Relaxed point defects in Zn3Se2S (Cc)

Each is one defect in a periodic cell, named by the atoms that it adds and removes. Nearby atoms may have rearranged, and its site needn't be the most stable one. Unless it was free, the lattice is the bulk crystal's, which may come from another functional.

Br in place of one Se atom (BrS8Se15Zn24, charge -1), relaxed in r2SCAN:
48
Lattice="-5.6837 5.9117 6.4326 -5.6837 -5.9117 6.4326 7.9661 5.9117 6.4333" pbc="T T T"
Zn -1.123 -0.904 3.175
Br 1.65 2.961 3.657
S -2.253 0.923 4.052
Zn -1.01 2.889 4.461
Zn -2.234 0.878 6.401
Zn 0.372 3.023 6.374
Zn -2.088 4.896 6.404
Zn -2.297 -2.897 6.49
Zn -5.654 -1.074 6.545
Zn -5.669 3.032 6.515
Zn 4.589 4.839 6.604
S -3.387 -0.956 7.212
Se 3.213 2.941 7.213
Se -3.342 2.93 7.277
S 6.858 4.943 7.262
Se 0.019 0.857 7.438
S 0.033 5.075 7.435
Zn -3.177 -0.706 9.502
Zn -3.062 6.669 9.542
Zn 3.404 2.885 9.633
Zn -6.702 1.004 9.694
Zn -3.401 2.894 9.726
Zn 0.085 4.997 9.746
Zn 3.521 6.912 9.719
Zn 0.02 8.8 9.707
Zn 0.153 1.004 9.849
Se -7.942 -0.946 10.391
S -4.48 0.945 10.489
S 2.36 0.982 10.525
Se -7.906 2.988 10.463
Se -1.093 2.993 10.541
Se 2.375 4.921 10.528
Se -4.488 4.955 10.489
Se 2.335 8.906 10.493
Se -1.023 -0.978 10.571
S -1.01 6.873 10.559
Zn -4.503 0.911 12.871
Zn 2.222 1.003 12.883
Zn -1.194 6.927 12.934
Zn -1.012 3.047 13.002
Zn -4.408 4.923 12.954
Se -9.053 0.923 13.596
Se -2.21 1.005 13.708
Se -5.647 2.932 13.685
S -2.212 4.953 13.703
Se 1.171 6.91 13.685
Se 1.207 2.925 13.896
Zn -2.277 5.024 16.051

Br in place of one Se atom (BrS8Se15Zn24, atomic moments summing to 0.6 μB), relaxed in r2SCAN:
48
Lattice="-5.6837 5.9117 6.4326 -5.6837 -5.9117 6.4326 7.9661 5.9117 6.4333" pbc="T T T"
Zn -1.177 -0.888 3.263
Zn -1.174 2.841 3.303
S -2.269 0.97 4.119
Se 1.126 3.057 4.116
Zn -2.006 5.095 6.399
Zn -5.463 -0.977 6.544
Zn -2.361 0.896 6.505
Zn -5.621 3.057 6.528
Zn 4.61 4.885 6.53
Zn 1.111 3.023 6.563
S -3.316 -1.038 7.28
Se -0.014 1.003 7.299
Se 3.433 2.902 7.303
Se -3.294 3.07 7.253
S 6.813 4.906 7.321
S 0.111 4.957 7.358
Zn -3.421 -0.868 9.557
Zn -6.718 0.991 9.652
Zn 0.06 0.978 9.728
Zn -3.413 2.884 9.686
Zn 3.357 2.886 9.743
Zn -0.002 4.988 9.698
Zn 3.502 6.899 9.748
Zn -0.034 8.8 9.781
Zn -3.389 6.931 10.087
Se -7.958 -0.993 10.416
Se -7.953 2.964 10.428
Se -1.137 -0.991 10.525
S -4.521 0.986 10.504
S 2.273 0.96 10.517
Se -1.115 2.98 10.524
Se 2.301 4.923 10.526
S -1.127 6.875 10.529
Se 2.296 8.889 10.519
Se -4.56 4.884 10.554
Zn -7.407 1.988 12.556
Zn 1.928 0.925 12.805
Zn -4.467 0.913 12.881
Zn -1.102 6.83 12.894
Zn -1.169 3.075 12.966
Zn -4.489 4.944 12.994
Se -2.185 0.993 13.741
Se 1.148 2.996 13.723
S -2.265 4.98 13.732
Se 1.22 6.91 13.661
Se -5.56 2.913 13.786
Br -9.392 1.011 13.947
Zn -2.316 4.98 16.079

Br in place of one Se atom (BrS16Se31Zn48, charge +1), relaxed in r2SCAN:
96
Lattice="4.5425 0 -12.8656 -13.6498 0 -0.0007 -6.8249 11.8235 -0.0004" pbc="T T T"
Zn -5.596 3.232 -12.858
Zn -12.328 10.646 -12.855
Zn 1.106 3.044 -12.789
Zn -2.17 4.931 -12.788
Zn -9.02 4.954 -12.805
Zn -9.103 8.943 -12.79
Zn -2.31 8.934 -12.81
Zn -5.62 10.822 -12.788
Br -6.81 0.993 -12.011
Se 0.022 0.99 -12.008
Se -3.377 2.924 -11.999
Se -10.215 2.954 -12.001
S -6.816 4.974 -11.999
S 0.025 4.954 -11.999
Se -10.223 6.912 -12.006
Se -3.394 6.898 -12.008
Se -13.65 8.831 -11.999
Se -6.806 8.842 -12
S -10.206 10.869 -11.997
S -3.399 10.85 -12.001
Zn 0.091 0.994 -9.561
Zn -10.275 2.868 -9.552
Zn -3.415 2.899 -9.552
Zn -6.816 5.015 -9.638
Zn -0.002 5.007 -9.647
Zn -10.135 6.9 -9.561
Zn -3.308 6.903 -9.562
Zn -13.645 8.779 -9.552
Zn -6.831 8.785 -9.561
Zn -10.224 10.883 -9.635
Zn -3.445 10.915 -9.639
Zn -6.726 0.992 -9.334
S -4.497 0.959 -8.788
S 2.293 0.961 -8.777
Se -7.947 2.993 -8.799
Se -1.107 2.988 -8.792
Se -11.35 4.923 -8.794
Se -4.525 4.929 -8.789
S -7.932 6.873 -8.785
S -1.105 6.879 -8.784
Se -11.343 8.887 -8.789
Se -4.518 8.891 -8.792
Se -14.778 10.825 -8.796
Se -7.932 10.833 -8.793
Zn -11.384 0.909 -6.426
Zn -4.539 0.911 -6.416
Zn -14.79 6.817 -6.431
Zn -7.967 6.823 -6.431
Zn -7.971 3.042 -6.338
Zn -1.148 3.043 -6.35
Zn -11.278 4.933 -6.346
Zn -4.451 4.928 -6.339
Zn -11.38 8.948 -6.346
Zn -4.557 8.946 -6.349
Zn -14.69 10.825 -6.329
Zn -7.863 10.826 -6.346
Se -9.075 0.99 -5.578
Se -2.241 0.989 -5.583
Se -12.482 2.935 -5.581
Se -5.656 2.93 -5.579
S -9.072 4.948 -5.57
S -2.248 4.95 -5.567
Se -12.489 6.907 -5.578
Se -5.665 6.903 -5.576
Se -15.896 8.839 -5.575
Se -9.07 8.84 -5.576
S -12.481 10.863 -5.575
S -5.658 10.857 -5.568
Zn -2.2 0.992 -3.15
Zn -12.54 2.898 -3.152
Zn -9.094 5.009 -3.225
Zn -2.281 5.007 -3.219
Zn -12.505 10.912 -3.226
Zn -5.71 10.878 -3.228
Zn -8.978 0.994 -3.14
Zn -5.687 2.875 -3.138
Zn -12.41 6.917 -3.138
Zn -5.584 6.886 -3.136
Zn -15.924 8.781 -3.142
Zn -9.116 8.782 -3.141
S -6.787 0.961 -2.358
S 0.028 0.961 -2.375
Se -10.218 2.975 -2.375
Se -3.378 2.986 -2.356
Se -13.625 4.935 -2.367
Se -6.799 4.912 -2.36
S -10.208 6.871 -2.355
S -3.382 6.879 -2.35
Se -13.619 8.903 -2.359
Se -6.801 8.875 -2.366
Se -17.045 10.846 -2.375
Se -10.209 10.832 -2.361
Zn -13.891 0.925 -0.089
Zn -6.807 0.911 -0.021
Zn -17.062 6.814 -0.007
Zn -10.234 6.853 -0.012

Br in place of one Se atom (BrS8Se15Zn24, atomic moments summing to 0.6 μB), relaxed in HSE06:
48
Lattice="-5.6837 5.9117 6.4326 -5.6837 -5.9117 6.4326 7.9661 5.9117 6.4333" pbc="T T T"
Zn -1.148 -0.909 3.212
Zn -1.157 2.867 3.301
S -2.247 0.959 4.074
Se 1.166 2.995 4.064
Zn -2.182 -2.714 6.449
Zn -2.27 0.926 6.427
Zn -5.587 -0.981 6.496
Zn -5.704 3.03 6.495
Zn 1.14 3.035 6.519
Zn -2.08 4.759 6.451
Zn 4.638 4.913 6.516
S -3.386 -0.948 7.299
Se 0.034 0.987 7.264
Se -3.394 2.927 7.3
Se 3.451 2.922 7.28
S 6.858 4.944 7.292
S 0.051 4.962 7.304
Zn -3.384 -0.91 9.654
Zn -6.696 0.987 9.725
Zn 0.098 0.988 9.703
Zn -3.396 2.873 9.746
Zn 3.399 2.892 9.721
Zn 0.007 4.984 9.659
Zn 3.515 6.901 9.719
Zn -0.002 8.8 9.745
Zn -3.304 6.905 9.93
Se -7.933 -0.979 10.483
Se -1.094 -0.985 10.503
S -4.499 0.959 10.506
S 2.316 0.961 10.476
Se -7.927 2.968 10.485
Se -1.088 2.973 10.505
Se -4.524 4.911 10.496
Se 2.313 4.926 10.495
S -1.08 6.872 10.515
Se 2.319 8.887 10.496
Zn -4.522 0.912 12.85
Zn 2.086 0.922 12.774
Zn -1.145 3.041 12.948
Zn -1.112 6.825 12.879
Zn -4.44 4.915 12.953
Br -9.058 0.989 13.71
Se -2.227 0.99 13.711
Se -5.633 2.916 13.733
Se 1.181 2.944 13.724
S -2.233 4.956 13.718
Se 1.188 6.901 13.721
Zn -2.274 4.98 16.066

Br in place of one Se atom (BrS8Se15Zn24, charge -1), relaxed in HSE06:
48
Lattice="-5.6837 5.9117 6.4326 -5.6837 -5.9117 6.4326 7.9661 5.9117 6.4333" pbc="T T T"
Zn -1.125 2.799 3.225
Zn -1.182 -0.924 3.263
S -2.25 0.963 4.115
Se 1.13 3.071 4.183
Zn -1.895 5.249 6.324
Zn -2.388 0.99 6.516
Zn -5.599 3.079 6.52
Zn 4.611 4.887 6.532
Zn -5.462 -0.974 6.563
Zn 1.176 2.977 6.612
Se -3.274 3.185 7.227
S -3.314 -0.959 7.3
Se -0.028 0.989 7.307
Se 3.496 2.877 7.324
S 6.812 4.915 7.315
S 0.223 4.88 7.405
Br -3.963 -4.54 7.665
Zn -3.446 -0.86 9.581
Zn -3.43 2.895 9.646
Zn -6.748 0.958 9.676
Zn 0.069 0.96 9.735
Zn 0.03 4.956 9.703
Zn 3.523 6.887 9.743
Zn 3.421 2.87 9.772
Zn -0.029 8.786 9.76
Zn -3.385 6.942 10.07
Se -7.938 -1.087 10.306
Se -1.142 -1.005 10.529
S 2.298 0.932 10.493
S -4.53 1.004 10.517
Se -7.925 2.947 10.495
Se -1.131 2.96 10.505
Se -4.56 4.895 10.546
Se 2.332 4.91 10.545
S -1.118 6.851 10.524
Se 2.299 8.876 10.509
Zn -7.466 1.712 12.608
Zn 1.929 0.932 12.782
Zn -4.518 0.907 12.914
Zn -1.229 3.078 12.943
Zn -1.063 6.808 12.885
Zn -4.542 4.91 12.985
Se -2.205 0.989 13.735
Se 1.08 3.013 13.65
S -2.303 4.989 13.695
Se 1.244 6.927 13.668
Se -5.627 2.915 13.78
Zn -2.283 4.945 16.042

Al in place of one Zn atom (AlS8Se16Zn23, charge +1), loosely relaxed in r2SCAN:
48
Lattice="-5.6837 5.9117 6.4326 -5.6837 -5.9117 6.4326 7.9661 5.9117 6.4333" pbc="T T T"
Zn -1.102 -0.955 3.194
Al -1.125 2.878 3.282
S -2.193 1.005 4.042
Se 1.14 2.964 4.043
Zn -5.65 -5.06 6.422
Zn -2.257 -2.885 6.506
Zn -5.56 -0.968 6.515
Zn -2.254 0.925 6.46
Zn -5.689 3.017 6.515
Zn 1.127 3.016 6.543
Zn 4.645 4.911 6.51
Zn -2.151 4.89 6.55
S -3.36 -0.969 7.276
Se 0.039 0.978 7.293
Se -3.37 2.919 7.29
Se 3.449 2.92 7.269
S 0.049 4.933 7.298
S 6.856 4.929 7.284
Zn -3.386 -0.894 9.626
Zn -6.698 1.004 9.71
Zn 0.103 0.965 9.745
Zn -3.392 2.862 9.74
Zn 3.411 2.866 9.712
Zn 0.009 4.996 9.66
Zn -3.3 6.847 9.711
Zn 3.492 6.898 9.722
Zn -0.003 8.769 9.721
Se -7.897 -1.043 10.488
Se -1.105 -1.018 10.5
S -4.509 0.949 10.505
S 2.325 0.948 10.51
Se -7.92 2.972 10.493
Se -1.071 2.97 10.513
Se -4.505 4.898 10.509
Se 2.325 4.905 10.51
S -1.109 6.867 10.508
Se 2.316 8.879 10.506
Zn -4.536 0.897 12.861
Zn -1.162 3.017 12.948
Zn -1.143 6.813 12.858
Zn -4.442 4.908 12.956
Se -9.042 0.976 13.703
Se -2.233 0.977 13.725
Se -5.631 2.913 13.711
S -2.231 4.932 13.724
Se 1.168 6.891 13.711
Se 1.201 2.909 13.754
Zn -2.292 4.97 16.062

Al in place of one Zn atom (AlS8Se16Zn23, charge -1), relaxed in r2SCAN:
48
Lattice="-5.6837 5.9117 6.4326 -5.6837 -5.9117 6.4326 7.9661 5.9117 6.4333" pbc="T T T"
Al -0.22 0.546 1.217
Zn -0.875 -0.473 3.293
Zn -1.219 2.931 3.388
Se 1.146 2.958 4.084
S -2.34 1.09 4.284
Zn -2.305 -2.855 6.4
Zn 4.584 4.889 6.357
Zn -5.618 -1.044 6.487
Zn 1.113 3.016 6.527
Zn -2.347 0.964 6.586
Zn -2.228 4.953 6.568
Se 3.458 2.93 7.219
S -3.432 -0.989 7.274
Se 0.008 0.999 7.323
S 0.001 4.93 7.312
Se -3.437 2.99 7.395
Zn -3.485 -0.942 9.612
Zn 3.506 2.867 9.666
Zn 0.007 4.974 9.669
Zn 3.533 6.826 9.718
Zn 0.021 8.807 9.724
Zn 0.239 0.976 9.773
Zn -6.743 1.114 9.754
Zn -3.398 2.873 9.843
Zn -3.252 6.882 9.809
Se -1.183 -0.982 10.339
Se -7.805 3.212 10.397
Se 2.377 8.826 10.363
S -4.533 0.951 10.527
S 2.414 1.049 10.455
Se -1.053 2.943 10.527
Se 2.313 4.87 10.485
S -1.038 6.881 10.529
Se -7.912 -0.89 10.564
Se -4.352 4.905 10.728
S 1.171 10.843 12.749
Zn 2.291 8.857 12.829
Zn -4.556 0.885 12.88
Zn -1.122 6.805 12.876
Zn -1.142 2.99 12.968
Zn -4.402 4.913 13.119
Se -2.229 0.928 13.699
Se -5.682 2.895 13.705
Se 1.186 6.873 13.722
Se -9.14 1.02 13.778
Se 1.171 2.859 13.785
S -2.165 4.919 13.784
Zn -2.264 5.063 16.139

Al in place of one Zn atom (AlS8Se16Zn23, charge +1), relaxed in HSE06:
48
Lattice="-5.6837 5.9117 6.4326 -5.6837 -5.9117 6.4326 7.9661 5.9117 6.4333" pbc="T T T"
Zn -1.103 -0.952 3.194
Al -1.122 2.876 3.281
S -2.196 1.011 4.046
Se 1.148 2.961 4.046
Zn -5.656 -5.052 6.43
Zn -2.251 -2.889 6.5
Zn -5.563 -0.964 6.518
Zn -2.249 0.928 6.464
Zn -5.689 3.014 6.516
Zn 1.124 3.017 6.544
Zn 4.645 4.905 6.506
Zn -2.152 4.892 6.552
S -3.356 -0.972 7.268
Se 0.046 0.97 7.294
Se -3.372 2.921 7.295
Se 3.444 2.918 7.271
S 0.05 4.939 7.299
S 6.857 4.929 7.285
Zn -3.394 -0.895 9.618
Zn -6.693 0.999 9.715
Zn 0.108 0.961 9.744
Zn -3.385 2.864 9.744
Zn 3.411 2.864 9.715
Zn 0.017 4.991 9.659
Zn -3.3 6.843 9.698
Zn 3.492 6.9 9.718
Zn -0.005 8.774 9.722
Se -7.901 -1.044 10.49
Se -1.113 -1.015 10.497
S 2.329 0.946 10.517
S -4.502 0.951 10.509
Se -7.92 2.968 10.489
Se -1.065 2.965 10.516
Se -4.507 4.9 10.506
Se 2.329 4.909 10.515
S -1.109 6.865 10.502
Se 2.313 8.877 10.509
Zn -4.537 0.906 12.865
Zn -1.137 6.817 12.854
Zn -1.169 3.016 12.95
Zn -4.441 4.903 12.952
Se -9.044 0.977 13.691
Se -2.234 0.969 13.718
Se -5.633 2.917 13.716
S -2.229 4.939 13.725
Se 1.165 6.89 13.717
Se 1.192 2.916 13.752
Zn -2.296 4.967 16.065

Al in place of one Zn atom (AlS8Se16Zn23, atomic moments summing to 0.6 μB), loosely relaxed in HSE06:
48
Lattice="-5.6837 5.9117 6.4326 -5.6837 -5.9117 6.4326 7.9661 5.9117 6.4333" pbc="T T T"
Zn -1.107 -0.941 3.197
Al -1.126 2.869 3.287
S -2.199 1.012 4.046
Se 1.135 2.962 4.049
Zn -5.658 -5.044 6.429
Zn -2.259 -2.885 6.502
Zn -5.561 -0.973 6.511
Zn -2.249 0.927 6.459
Zn -5.694 3.017 6.518
Zn 1.122 3.02 6.541
Zn -2.151 4.89 6.541
Zn 4.648 4.903 6.506
S -3.358 -0.966 7.274
Se 0.045 0.971 7.293
Se -3.377 2.921 7.293
Se 3.444 2.918 7.275
S 0.05 4.942 7.3
S 6.858 4.936 7.287
Zn -3.392 -0.904 9.623
Zn -6.699 0.995 9.717
Zn 0.113 0.965 9.744
Zn -3.395 2.863 9.745
Zn 3.414 2.859 9.72
Zn 0.021 4.988 9.66
Zn -3.3 6.856 9.702
Zn 3.495 6.9 9.717
Zn -0.006 8.77 9.727
Se -7.896 -1.057 10.481
Se -1.105 -1.012 10.497
S -4.506 0.944 10.506
S 2.33 0.942 10.516
Se -7.917 2.974 10.493
Se -1.076 2.966 10.512
Se -4.506 4.907 10.506
Se 2.332 4.907 10.505
S -1.106 6.859 10.504
Se 2.314 8.88 10.509
Zn -4.535 0.904 12.861
Zn -1.164 3.018 12.949
Zn -1.133 6.818 12.854
Zn -4.44 4.903 12.952
Se -9.043 0.973 13.694
Se -2.231 0.969 13.715
Se -5.638 2.915 13.718
S -2.228 4.94 13.72
Se 1.171 6.884 13.716
Se 1.189 2.917 13.764
Zn -2.288 4.97 16.062

Al in place of one Zn atom (AlS8Se16Zn23, charge -1), relaxed in HSE06:
48
Lattice="-5.6837 5.9117 6.4326 -5.6837 -5.9117 6.4326 7.9661 5.9117 6.4333" pbc="T T T"
Zn -0.678 -0.426 2.907
Al -0.777 1.982 3.055
Se 1.205 2.958 4.125
S -2.526 1.108 4.28
Zn -2.292 -2.877 6.398
Zn -2.198 4.925 6.406
Zn -5.607 -0.957 6.52
Zn -5.685 2.962 6.459
Zn 4.609 4.89 6.481
Zn -2.378 0.958 6.559
Zn 1.09 3.013 6.582
S 6.836 4.874 7.082
S -3.408 -0.995 7.315
Se -0.009 0.958 7.306
Se 3.425 2.915 7.291
S 0.002 4.942 7.304
Se -3.411 2.998 7.373
Zn -3.471 -0.907 9.65
Zn 0.181 0.956 9.744
Zn -0.014 4.968 9.657
Zn -3.307 6.84 9.731
Zn 3.374 6.93 9.745
Zn -0.055 8.811 9.732
Zn -6.857 1.02 9.83
Zn -3.369 2.802 9.804
Zn 3.533 2.912 9.757
Se -7.782 -1.149 10.43
Se -7.809 3.189 10.419
Se -1.155 -0.969 10.473
S -4.571 0.943 10.522
S 2.399 0.973 10.472
Se -1.041 2.921 10.533
Se 2.276 4.895 10.507
S -1.084 6.866 10.51
Se 2.255 8.949 10.459
Se -4.35 4.833 10.625
Zn 2.276 0.889 12.831
Zn -4.564 0.903 12.873
Zn -1.121 6.822 12.862
Zn -1.188 3.025 12.972
Zn -4.432 4.898 13.034
Se -9.062 0.997 13.696
Se -2.259 0.96 13.723
Se -5.683 2.914 13.727
Se 1.154 2.937 13.686
S -2.212 4.956 13.773
Se 1.16 6.895 13.766
Zn -2.114 4.992 16.147

Cl in place of one Se atom (ClS8Se15Zn24, charge -1), loosely relaxed in r2SCAN:
48
Lattice="-5.6837 5.9117 6.4326 -5.6837 -5.9117 6.4326 7.9661 5.9117 6.4333" pbc="T T T"
Zn -1.128 -0.897 3.192
Cl 1.738 2.974 3.531
S -2.251 0.938 4.062
Zn -0.886 2.885 4.32
Zn 0.444 3.013 6.277
Zn -2.235 0.88 6.402
Zn -2.127 4.931 6.435
Zn -2.299 -2.886 6.486
Zn -5.663 3.029 6.524
Zn -5.656 -1.076 6.551
Zn 4.593 4.836 6.602
S -3.389 -0.95 7.213
Se 3.209 2.94 7.196
Se -3.333 2.934 7.282
S 6.857 4.94 7.274
Se 0.011 0.885 7.429
S 0.014 5.038 7.4
Zn -3.198 -0.756 9.513
Zn 3.389 2.884 9.626
Zn -3.094 6.731 9.578
Zn -6.713 0.997 9.706
Zn -3.397 2.892 9.735
Zn 0.054 4.993 9.716
Zn 3.519 6.898 9.735
Zn 0.022 8.798 9.709
Zn 0.142 1.001 9.844
Se -7.933 -0.96 10.432
S -4.482 0.93 10.488
S 2.348 0.983 10.54
Se -7.918 2.99 10.462
Se 2.347 4.912 10.528
Se -4.486 4.968 10.498
Se 2.336 8.903 10.501
Se -1.032 -0.987 10.568
Se -1.092 2.992 10.568
S -1.021 6.877 10.557
Zn -4.517 0.898 12.871
Zn 2.212 1.001 12.903
Zn -1.193 6.923 12.933
Zn -1.016 3.034 13.041
Zn -4.418 4.935 12.968
Se -9.067 0.949 13.622
Se -2.22 0.991 13.722
Se -5.646 2.931 13.685
S -2.212 4.951 13.721
Se 1.169 6.907 13.695
Se 1.214 2.928 13.936
Zn -2.267 5.027 16.073

Cl in place of one Se atom (ClS8Se15Zn24, atomic moments summing to 0.6 μB), relaxed in r2SCAN:
48
Lattice="-5.6837 5.9117 6.4326 -5.6837 -5.9117 6.4326 7.9661 5.9117 6.4333" pbc="T T T"
Zn -1.185 -0.899 3.272
Zn -1.174 2.848 3.312
S -2.269 0.97 4.121
Se 1.136 3.048 4.102
Zn -2.018 5.164 6.407
Zn -5.462 -0.979 6.54
Zn -2.353 0.91 6.507
Zn -5.613 3.057 6.522
Zn 4.632 4.882 6.528
Zn 1.123 3.018 6.55
S -3.306 -1.048 7.275
Se -0.006 1.004 7.311
Se 3.447 2.901 7.3
Se -3.289 3.096 7.253
S 6.831 4.906 7.329
S 0.119 4.955 7.334
Cl -3.792 6.947 7.559
Zn -3.417 -0.873 9.56
Zn -6.717 0.986 9.643
Zn 0.082 0.964 9.747
Zn -3.408 2.883 9.684
Zn 3.378 2.87 9.742
Zn 0.004 4.989 9.674
Zn 3.501 6.892 9.747
Zn -0.024 8.787 9.771
Zn -3.398 6.926 10.012
Se -7.949 -0.987 10.423
Se -1.13 -1.005 10.522
S -4.524 0.984 10.494
S 2.295 0.951 10.54
Se -7.943 2.94 10.464
Se -1.101 2.977 10.513
Se -4.559 4.885 10.534
Se 2.305 4.909 10.519
S -1.14 6.867 10.512
Se 2.304 8.89 10.51
Zn -7.596 2.081 12.699
Zn 1.972 0.93 12.838
Zn -4.455 0.904 12.865
Zn -1.107 6.82 12.885
Zn -1.16 3.071 12.955
Zn -4.503 4.937 12.979
Se -2.177 0.99 13.738
Se 1.153 2.998 13.73
S -2.274 4.967 13.723
Se 1.221 6.911 13.654
Se -5.582 2.888 13.767
Zn -2.299 4.98 16.071

Cl in place of one Se atom (ClS16Se31Zn48, charge +1), relaxed in r2SCAN:
96
Lattice="4.5425 0 -12.8656 -13.6498 0 -0.0007 -6.8249 11.8235 -0.0004" pbc="T T T"
Zn -5.67 3.044 -12.795
Zn 1.119 3.04 -12.788
Zn -2.169 4.925 -12.782
Zn -9.021 4.958 -12.79
Zn -2.285 8.944 -12.782
Zn -9.121 8.957 -12.785
Zn -12.41 10.839 -12.784
Zn -5.6 10.817 -12.781
Se -6.812 1.013 -12.016
Se 0.033 0.987 -12.01
Se -10.193 2.936 -12.01
Se -3.373 2.931 -12.01
S -6.812 4.934 -12.001
S 0.034 4.954 -11.998
Se -10.229 6.915 -12.007
Se -3.388 6.895 -12.006
Se -6.808 8.828 -12.005
Se -13.625 8.857 -12.003
S -10.21 10.874 -11.999
S -3.393 10.854 -12.002
Zn -0.005 5.004 -9.652
Zn -6.753 5.124 -9.7
Zn -10.237 10.917 -9.653
Zn -3.439 10.875 -9.663
Zn -6.674 0.855 -9.626
Zn 0.084 0.973 -9.569
Zn -10.426 2.875 -9.626
Zn -3.401 2.871 -9.582
Zn -10.156 6.927 -9.579
Zn -3.308 6.892 -9.57
Zn -13.658 8.785 -9.57
Zn -6.841 8.783 -9.571
S 2.308 0.944 -8.779
S -4.533 0.977 -8.779
Cl -7.937 2.979 -8.795
Se -1.099 2.979 -8.79
Se -11.337 4.93 -8.777
Se -4.531 4.9 -8.782
S -7.951 6.857 -8.778
S -1.107 6.875 -8.781
Se -11.35 8.904 -8.788
Se -4.528 8.873 -8.787
Se -14.788 10.838 -8.779
Se -7.943 10.824 -8.785
Zn -11.406 0.919 -6.419
Zn -4.548 0.898 -6.423
Zn -14.794 6.82 -6.429
Zn -7.946 6.853 -6.418
Zn -1.156 3.04 -6.35
Zn -11.299 4.922 -6.322
Zn -4.451 4.946 -6.331
Zn -11.383 8.944 -6.348
Zn -4.555 8.953 -6.347
Zn -14.677 10.816 -6.331
Zn -7.865 10.833 -6.338
Zn -7.98 3.035 -6.19
Se -9.083 0.983 -5.594
Se -2.252 0.99 -5.576
Se -12.494 2.933 -5.567
Se -5.656 2.934 -5.595
S -9.072 4.963 -5.585
S -2.251 4.951 -5.565
Se -12.492 6.902 -5.571
Se -5.657 6.91 -5.567
Se -15.896 8.842 -5.573
Se -9.074 8.844 -5.571
S -12.479 10.858 -5.568
S -5.658 10.863 -5.567
Zn -9.091 5.007 -3.209
Zn -2.278 5.01 -3.21
Zn -12.506 10.913 -3.212
Zn -5.696 10.909 -3.21
Zn -8.993 0.989 -3.124
Zn -2.176 0.983 -3.127
Zn -12.52 2.873 -3.124
Zn -5.687 2.876 -3.129
Zn -12.415 6.909 -3.123
Zn -5.583 6.905 -3.119
Zn -15.928 8.791 -3.129
Zn -9.104 8.784 -3.128
S -6.788 0.965 -2.358
Se -10.201 2.984 -2.364
Se -3.375 2.981 -2.359
Se -13.622 4.922 -2.359
Se -6.791 4.92 -2.363
S -10.207 6.87 -2.351
Se -13.617 8.9 -2.355
Se -6.794 8.891 -2.353
Se -17.038 10.841 -2.361
Se -10.209 10.828 -2.357
S 0.029 0.962 -2.345
S -3.379 6.882 -2.348
Zn -13.664 0.893 -0.006
Zn -6.811 0.913 -0.007
Zn -17.076 6.836 -0.002
Zn -10.231 6.821 -0.002

Cl in place of one Se atom (ClS8Se15Zn24, charge -1), relaxed in HSE06:
48
Lattice="-5.6837 5.9117 6.4326 -5.6837 -5.9117 6.4326 7.9661 5.9117 6.4333" pbc="T T T"
Zn -1.131 -0.898 3.196
Cl 1.759 2.972 3.538
S -2.261 0.937 4.055
Zn -0.903 2.891 4.308
Zn 0.458 3.015 6.271
Zn -2.232 0.883 6.396
Zn -2.131 4.929 6.428
Zn -2.295 -2.885 6.472
Zn -5.669 3.042 6.517
Zn -5.658 -1.078 6.555
Zn 4.586 4.826 6.599
S -3.385 -0.95 7.219
Se 3.189 2.929 7.185
Se -3.34 2.929 7.279
S 6.846 4.947 7.283
Se 0.013 0.879 7.43
S 0.01 5.042 7.41
Zn -3.198 -0.753 9.521
Zn 3.4 2.887 9.614
Zn -3.099 6.724 9.569
Zn -6.708 0.992 9.707
Zn -3.385 2.894 9.738
Zn 0.06 4.991 9.729
Zn 3.512 6.895 9.726
Zn 0.026 8.801 9.711
Zn 0.142 1.005 9.841
Se -7.95 -0.955 10.424
Se -7.917 2.983 10.449
S -4.476 0.941 10.497
S 2.35 0.999 10.541
Se 2.351 4.904 10.535
Se -4.494 4.958 10.502
Se 2.339 8.901 10.5
Se -1.03 -0.986 10.573
Se -1.083 2.988 10.575
S -1.025 6.882 10.554
Zn -4.515 0.901 12.879
Zn 2.217 1.001 12.908
Zn -1.181 6.92 12.93
Zn -1.01 3.041 13.043
Zn -4.421 4.921 12.968
Se -9.059 0.953 13.613
Se -2.212 0.991 13.712
Se -5.656 2.925 13.692
S -2.215 4.958 13.721
Se 1.175 6.913 13.698
Se 1.214 2.923 13.967
Zn -2.281 5.029 16.072

Ga in place of one Zn atom (GaS8Se16Zn23, charge +1), loosely relaxed in r2SCAN:
48
Lattice="-5.6837 5.9117 6.4326 -5.6837 -5.9117 6.4326 7.9661 5.9117 6.4333" pbc="T T T"
Zn -1.114 -0.954 3.203
Ga -1.137 2.893 3.29
S -2.214 0.989 4.055
Se 1.143 2.965 4.063
Zn -5.677 -5.048 6.435
Zn -2.273 -2.875 6.506
Zn -5.578 -0.955 6.531
Zn -2.26 0.919 6.464
Zn -5.703 3.029 6.519
Zn 4.627 4.914 6.511
Zn 1.107 3.028 6.563
Zn -2.181 4.9 6.565
S -3.378 -0.966 7.289
Se 0.031 0.981 7.298
Se -3.383 2.914 7.294
Se 3.436 2.919 7.278
S 0.022 4.942 7.307
S 6.837 4.935 7.292
Zn -3.406 -0.886 9.637
Zn -6.706 1.001 9.717
Zn 0.09 0.964 9.747
Zn -3.409 2.869 9.746
Zn 3.391 2.869 9.722
Zn 0.003 4.991 9.668
Zn -3.309 6.845 9.716
Zn 3.483 6.898 9.728
Zn -0.01 8.768 9.725
Se -7.928 -1.022 10.504
Se -1.119 -1.018 10.502
S -4.521 0.958 10.516
S 2.303 0.956 10.523
Se -7.935 2.969 10.494
Se -1.087 2.968 10.518
Se -4.519 4.903 10.52
Se 2.313 4.909 10.525
S -1.115 6.865 10.511
Se 2.307 8.88 10.512
Zn -4.557 0.903 12.872
Zn -1.149 6.813 12.862
Zn -1.187 3.025 12.954
Zn -4.457 4.907 12.966
Se -9.064 0.992 13.709
Se -2.25 0.98 13.729
Se -5.65 2.916 13.718
Se 1.176 2.922 13.747
S -2.247 4.941 13.734
Se 1.156 6.904 13.722
Zn -2.321 4.98 16.073
